Trigonal Ru4GaGe3 from first principles

Ru4GaGe3 was modelled from Fe4GaGe3 (R3; itself a constructed crystal) by replacing Fe by Ru.

Method
PBEsol: plane-wave DFT (VASP), gave the structure
SevenNet-l3i5: machine-learned potential, relaxed for itself
r2SCAN: meta-GGA DFT (GPAW), at the PBEsol geometry

Computing times, on virtual CPUs of a shared AMD EPYC server
Method | k-points | One run
PBEsol (VASP) | 8×8×8 | not given
r2SCAN (GPAW) | 8×8×8 | 3.6 min on 8 CPUs
TM (VASP) | 8×8×8 | not given
SevenNet-l3i5 | n/a | under 1 s on 1 CPU
One run is the wall time to compute the 8-atom cell from scratch, at fixed geometry with those k-points, plus any analysis of its bands, orbitals and charges, which differs between methods.

The density of states is a broadened average over interpolated bands, and can be 20% or more from the value at the Fermi level itself.

Structure
{"space_group": "R3 (No. 146, hexagonal axes)", "abc_angstrom": [6.789, 6.789, 8.413], "angles": [90, 90, 120], "sites": [["Ru", "3a", 0, 0, 0.9928], ["Ru", "9b", 0.0777, 0.4204, 0.1454], ["Ga", "3a", 0, 0, 0.6995], ["Ge", "9b", 0.2768, 0.23, 0.2446]]}

Stability
At 0 K, SevenNet-l3i5 finds no imaginary vibration in a supercell of 64 atoms.

Properties
Formation energy (eV/atom): PBEsol gives −0.310, SevenNet-l3i5 gives −0.301
Volume per atom (Å³): PBEsol gives 13.99, SevenNet-l3i5 gives 14.72
Bulk modulus (GPa): SevenNet-l3i5 gives 151
Density of states at E_F (states/eV per atom): PBEsol gives 0.54, r2SCAN gives 0.45

It has no band gap in PBEsol, and the states at the Fermi level are mainly Ru d.